Relaxed structures: RuAl(110) on CaZrO3(001) (orthorhombic perovskite structure)

The metal film is strained to fit the substrate, and the learned potential PET-MAD placed it. DFT then relaxed the substrate's upper half and the film's two nearest planes, with the rest of the film rigid.

The substrate's slab alone (8 Ca, 24 O and 8 Zr atoms), relaxed in r2SCAN+rVV10:
40
Lattice="5.7553 0 0 0 7.9908 0 0 0 29.5312" pbc="T T F"
O 4.909 0.064 5.5
O 4.909 3.932 5.5
O 2.657 5.993 5.687
Ca 0.3 5.993 6.01
Ca 0.242 1.998 6.229
O 2.628 1.997 6.313
Zr 3.162 4.067 6.335
Zr 3.163 7.918 6.335
O 1.221 4.354 7.431
O 1.222 7.632 7.431
O 3.927 4.357 8.133
O 3.927 7.628 8.133
O 5.479 1.998 8.465
Zr 0.063 0.003 9.065
Zr 0.062 3.992 9.065
Ca 2.573 5.993 9.084
Ca 3.201 1.997 9.221
O 0.223 5.993 9.666
O 1.729 0.461 10.206
O 1.729 3.535 10.206
O 4.596 0.498 10.775
O 4.596 3.496 10.775
O 3.119 5.993 11.332
Ca 0.329 1.998 11.775
Zr 2.949 0.008 11.929
Zr 2.949 3.987 11.929
Ca 5.46 5.993 11.925
O 2.605 1.998 12.541
O 1.059 4.358 12.864
O 1.059 7.627 12.864
O 4.114 4.352 13.559
O 4.114 7.634 13.559
O 5.518 1.998 14.689
Zr 0.298 4.066 14.662
Zr 0.298 7.919 14.662
Ca 3.133 1.997 14.77
Ca 3.19 5.993 14.979
O 5.546 5.993 15.306
O 2.046 0.061 15.495
O 2.046 3.934 15.495

The strained film alone (16 Al and 16 Ru atoms), relaxed in r2SCAN+rVV10:
32
Lattice="5.7553 0 0 0 7.9908 0 0 0 29.5312" pbc="T T F"
Ru 0.237 0.133 17.421
Ru 3.114 0.133 17.421
Al 1.675 2.131 17.438
Al 4.553 2.131 17.438
Ru 0.237 4.128 17.421
Ru 3.114 4.128 17.421
Al 1.675 6.126 17.438
Al 4.553 6.126 17.438
Al 1.675 0.132 19.595
Al 4.553 0.132 19.595
Ru 0.236 2.13 19.595
Ru 3.114 2.13 19.595
Al 1.675 4.128 19.595
Al 4.553 4.128 19.595
Ru 0.236 6.125 19.595
Ru 3.114 6.125 19.595
Ru 0.236 0.132 21.741
Ru 3.113 0.132 21.741
Al 1.675 2.13 21.741
Al 4.552 2.13 21.741
Ru 0.236 4.128 21.741
Ru 3.113 4.128 21.741
Al 1.675 6.125 21.741
Al 4.552 6.125 21.741
Al 1.675 0.132 23.846
Al 4.552 0.132 23.846
Ru 0.236 2.13 23.846
Ru 3.113 2.13 23.846
Al 1.675 4.128 23.846
Al 4.552 4.128 23.846
Ru 0.236 6.125 23.846
Ru 3.113 6.125 23.846
